Relaxed structures: SrFeO6I

Films of SrFeO6I with (11-20) faces were cut to different thicknesses. Each has the bulk's composition, and bare surfaces. Indices refer to the conventional cell of the ordered crystal (P312). The in-plane lattice was held at the bulk's, and all atoms relaxed.

SrFeO6I (P312), spin-polarized, not the ground state, relaxed in PBEsol:
{"group": "P312", "cell": {"a": 5.204, "c": 5.32}, "sites": [["Fe", "1d", "1/3", "2/3", 0.5], ["I", "1f", "2/3", "1/3", 0.5], ["O", "6l", 0.3859, 0.0176, 0.703], ["Sr", "1a", 0, 0, 0]]}

The (11-20) surface of SrFeO6I (P312), 5.2 Å film, spin-polarized, not the ground state, relaxed in HSE06:
18
Lattice="5.3612 0 0 0 8.9934 0 0 0 17.7019" pbc="T T F"
O 3.886 2.546 6.828
O 4.245 6.302 6.863
O 4.197 0.028 7.32
I 3.005 7.519 7.365
Fe 3.14 1.486 7.839
O 1.866 0.24 7.993
Sr 5.163 4.341 8.017
O 1.496 6.177 8.306
O 1.931 2.838 8.512
O 3.431 7.335 9.189
O 3.865 1.68 9.396
O 3.495 4.737 9.709
Sr 0.198 8.837 9.685
Fe 2.221 5.982 9.863
I 2.357 3.022 10.337
O 1.164 4.525 10.382
O 1.117 1.806 10.839
O 1.475 7.043 10.874

The (11-20) surface of SrFeO6I (P312), 5.2 Å film, spin-polarized, not the ground state, relaxed in PBEsol (doubtful):
18
Lattice="5.3197 0 0 0 9.0133 0 0 0 17.7019" pbc="T T F"
O 3.803 2.447 6.755
O 4.184 6.211 6.893
I 3 7.55 7.282
O 4.269 8.993 7.426
O 1.867 0.42 7.836
Fe 3.165 1.529 7.911
Sr 5.087 4.301 8.109
O 1.42 6.219 8.258
O 2.019 2.888 8.507
O 3.301 7.395 9.194
O 3.9 1.713 9.444
Sr 0.232 8.808 9.593
Fe 2.155 6.036 9.791
O 3.452 4.927 9.866
O 1.05 4.486 10.276
I 2.319 3.044 10.42
O 1.135 1.705 10.809
O 1.517 6.954 10.947

The (11-20) surface of SrFeO6I (P312), 5.2 Å film, spin-polarized, not the ground state, relaxed in r2SCAN:
18
Lattice="5.3493 0 0 0 9.0107 0 0 0 17.7019" pbc="T T F"
O 3.923 2.536 6.768
O 4.17 6.261 6.899
O 4.199 0 7.324
I 2.951 7.522 7.374
Fe 3.168 1.492 7.814
O 1.844 0.296 7.953
Sr 5.152 4.298 8.038
O 1.402 6.251 8.348
O 1.982 2.882 8.479
O 3.368 7.388 9.223
O 3.947 1.746 9.354
O 3.506 4.802 9.749
Sr 0.197 8.803 9.664
Fe 2.181 5.997 9.888
I 2.399 3.016 10.328
O 1.15 4.506 10.378
O 1.179 1.755 10.803
O 1.426 7.041 10.933

The (11-20) surface of SrFeO6I (P312), 7.8 Å film, spin-polarized, not the ground state, relaxed in HSE06:
27
Lattice="5.3612 0 0 0 8.9934 0 0 0 20.3038" pbc="T T F"
O 3.888 2.514 6.746
O 4.088 6.235 6.907
O 4.095 8.944 7.249
I 2.872 7.475 7.479
Fe 3.069 1.434 7.702
Sr 5.29 4.338 7.715
O 1.902 0.126 8.309
O 1.888 2.924 8.473
O 1.728 6.156 8.63
O 3.702 7.271 9.271
O 3.948 1.925 9.46
O 3.777 4.549 9.664
I 2.681 3.075 10.152
Fe 2.681 6.065 10.152
Sr 0 8.984 10.152
O 1.584 4.549 10.64
O 1.413 1.925 10.844
O 1.659 7.271 11.033
O 3.633 6.156 11.674
O 3.474 2.924 11.83
O 3.46 0.126 11.995
Fe 2.293 1.434 12.602
Sr 0.071 4.338 12.589
I 2.489 7.475 12.825
O 1.267 8.944 13.055
O 1.273 6.235 13.397
O 1.473 2.514 13.558

The (11-20) surface of SrFeO6I (P312), 7.8 Å film, spin-polarized, not the ground state, relaxed in r2SCAN:
27
Lattice="5.3493 0 0 0 9.0107 0 0 0 20.3038" pbc="T T F"
O 3.908 2.531 6.738
O 4.109 6.248 6.899
O 4.121 8.976 7.266
I 2.881 7.489 7.474
Fe 3.08 1.439 7.699
Sr 5.295 4.332 7.725
O 1.901 0.137 8.321
O 1.894 2.922 8.455
O 1.722 6.154 8.616
O 3.714 7.278 9.28
O 3.964 1.933 9.463
O 3.786 4.562 9.674
I 2.675 3.079 10.152
Fe 2.675 6.073 10.152
Sr 0 8.994 10.152
O 1.563 4.562 10.63
O 1.386 1.933 10.841
O 1.635 7.278 11.024
O 3.627 6.154 11.688
O 3.455 2.922 11.849
O 3.448 0.137 11.983
Fe 2.269 1.439 12.605
Sr 0.054 4.332 12.579
I 2.468 7.489 12.83
O 1.228 8.976 13.038
O 1.241 6.248 13.405
O 1.441 2.531 13.565

The (11-20) surface of SrFeO6I (P312), 10.4 Å film, spin-polarized, not the ground state, relaxed in HSE06:
36
Lattice="5.3612 0 0 0 8.9934 0 0 0 22.9057" pbc="T T F"
O 4.366 6.372 6.74
O 3.619 2.715 6.795
O 4.092 0.094 7.073
I 3.115 7.523 7.394
Fe 2.947 1.498 7.704
Sr 5.252 4.328 7.77
O 1.876 0.113 8.137
O 1.681 2.735 8.712
O 1.546 6.033 8.764
O 3.734 7.301 9.127
O 3.905 1.863 9.432
O 3.666 4.463 9.617
Sr 0.147 0.035 9.929
Fe 2.524 6.007 10.113
I 2.686 3.009 10.266
O 1.542 4.315 10.901
O 1.603 7.391 11.089
O 1.761 1.655 11.18
O 3.601 6.152 11.726
O 3.758 2.895 11.817
O 3.819 8.812 12.005
I 2.675 7.505 12.64
Fe 2.837 1.51 12.792
Sr 5.215 4.532 12.976
O 1.695 8.959 13.289
O 1.456 6.36 13.473
O 1.627 2.804 13.779
O 3.815 1.536 14.142
O 3.68 7.231 14.194
O 3.485 4.61 14.768
Sr 0.11 8.825 15.135
Fe 2.415 5.995 15.201
I 2.246 3.026 15.512
O 1.27 4.59 15.832
O 1.742 7.212 16.111
O 0.995 1.875 16.166

The (11-20) surface of SrFeO6I (P312), 10.4 Å film, spin-polarized, not the ground state, relaxed in PBEsol:
36
Lattice="5.3197 0 0 0 9.0133 0 0 0 22.9057" pbc="T T F"
O 4.336 6.34 6.743
O 3.686 2.729 6.84
O 4.114 0.12 7.111
I 3.083 7.517 7.417
Fe 2.984 1.478 7.717
Sr 5.256 4.342 7.804
O 1.888 0.104 8.186
O 1.695 2.714 8.679
O 1.669 6.074 8.658
O 3.813 7.318 9.154
O 3.934 1.878 9.473
O 3.7 4.497 9.666
Sr 0.15 0.046 9.928
Fe 2.588 6.048 10.102
I 2.667 3.023 10.271
O 1.479 4.333 10.861
O 1.612 7.396 11.017
O 1.718 1.642 11.196
O 3.602 6.149 11.709
O 3.707 2.89 11.889
O 3.84 8.84 12.045
I 2.653 7.53 12.635
Fe 2.732 1.542 12.804
Sr 5.169 4.553 12.978
O 1.62 9.003 13.24
O 1.386 6.385 13.433
O 1.507 2.811 13.752
O 3.65 1.567 14.248
O 3.625 7.22 14.227
O 3.432 4.611 14.72
Sr 0.064 8.849 15.102
Fe 2.335 5.985 15.189
I 2.237 3.01 15.489
O 1.205 4.627 15.795
O 1.634 7.236 16.066
O 0.984 1.833 16.163

The (11-20) surface of SrFeO6I (P312), 10.4 Å film, spin-polarized, not the ground state, relaxed in r2SCAN:
36
Lattice="5.3493 0 0 0 9.0107 0 0 0 22.9057" pbc="T T F"
O 4.387 6.383 6.737
O 3.617 2.738 6.797
O 4.114 0.108 7.101
I 3.114 7.529 7.388
Fe 2.95 1.495 7.705
Sr 5.26 4.325 7.773
O 1.871 0.105 8.14
O 1.667 2.717 8.71
O 1.565 6.058 8.718
O 3.754 7.31 9.136
O 3.913 1.875 9.44
O 3.664 4.48 9.621
Sr 0.14 0.038 9.917
Fe 2.534 6.03 10.102
I 2.673 3.017 10.271
O 1.51 4.323 10.896
O 1.599 7.406 11.068
O 1.748 1.646 11.193
O 3.602 6.152 11.713
O 3.751 2.901 11.838
O 3.839 8.828 12.01
I 2.676 7.522 12.635
Fe 2.815 1.525 12.804
Sr 5.209 4.543 12.989
O 1.685 8.985 13.285
O 1.436 6.38 13.465
O 1.595 2.805 13.77
O 3.784 1.553 14.188
O 3.683 7.222 14.196
O 3.478 4.61 14.765
Sr 0.089 8.83 15.132
Fe 2.399 6.001 15.201
I 2.236 3.023 15.518
O 1.235 4.614 15.804
O 1.733 7.243 16.108
O 0.963 1.877 16.169
